Relaxed point defects in Zr4Ni2In5 (P2/m)

Each is one defect in a periodic cell, named by the atoms that it adds and removes. Nearby atoms may have rearranged, and its site needn't be the most stable one. Unless it was free, the lattice is the bulk crystal's, which may come from another functional.

One interstitial H atom (HIn15Ni6Zr12), relaxed in r2SCAN with the lattice free:
34
Lattice="-7.4513 3.3491 0.0081 -0.6776 3.3503 8.9929 -0.0015 10.0438 0.0025" pbc="T T T"
Zr -5.259 3.322 1.325
In -2.702 5.002 1.276
In -2.7 8.349 1.263
In -2.704 11.678 1.272
Zr -5.253 6.674 1.373
Zr -5.257 10.01 1.378
In -7.39 4.994 2.992
In -7.4 8.346 2.99
In -7.388 11.695 2.991
H -4.53 3.323 3.299
Ni -4.554 5.053 3.341
Ni -4.561 8.342 3.33
Ni -4.553 11.635 3.339
Zr -2.509 6.682 3.929
Zr -2.512 10.006 3.933
Zr -2.487 3.321 3.954
Zr -5.686 6.679 5.049
Zr -5.679 10.013 5.054
Zr -5.679 13.365 5.088
Ni -3.641 8.337 5.648
Ni -3.634 5.044 5.657
Ni -3.63 11.653 5.655
In -0.8 5.012 5.989
In -0.793 8.34 5.996
In -0.794 11.675 5.991
Zr -2.959 6.676 7.604
Zr -2.954 10.015 7.598
Zr -2.961 13.367 7.563
In -5.514 8.355 7.703
In -5.509 11.684 7.711
In -5.514 15.04 7.706
In -0.725 4.99 8.979
In -0.722 8.341 8.985
In -0.723 11.701 8.98
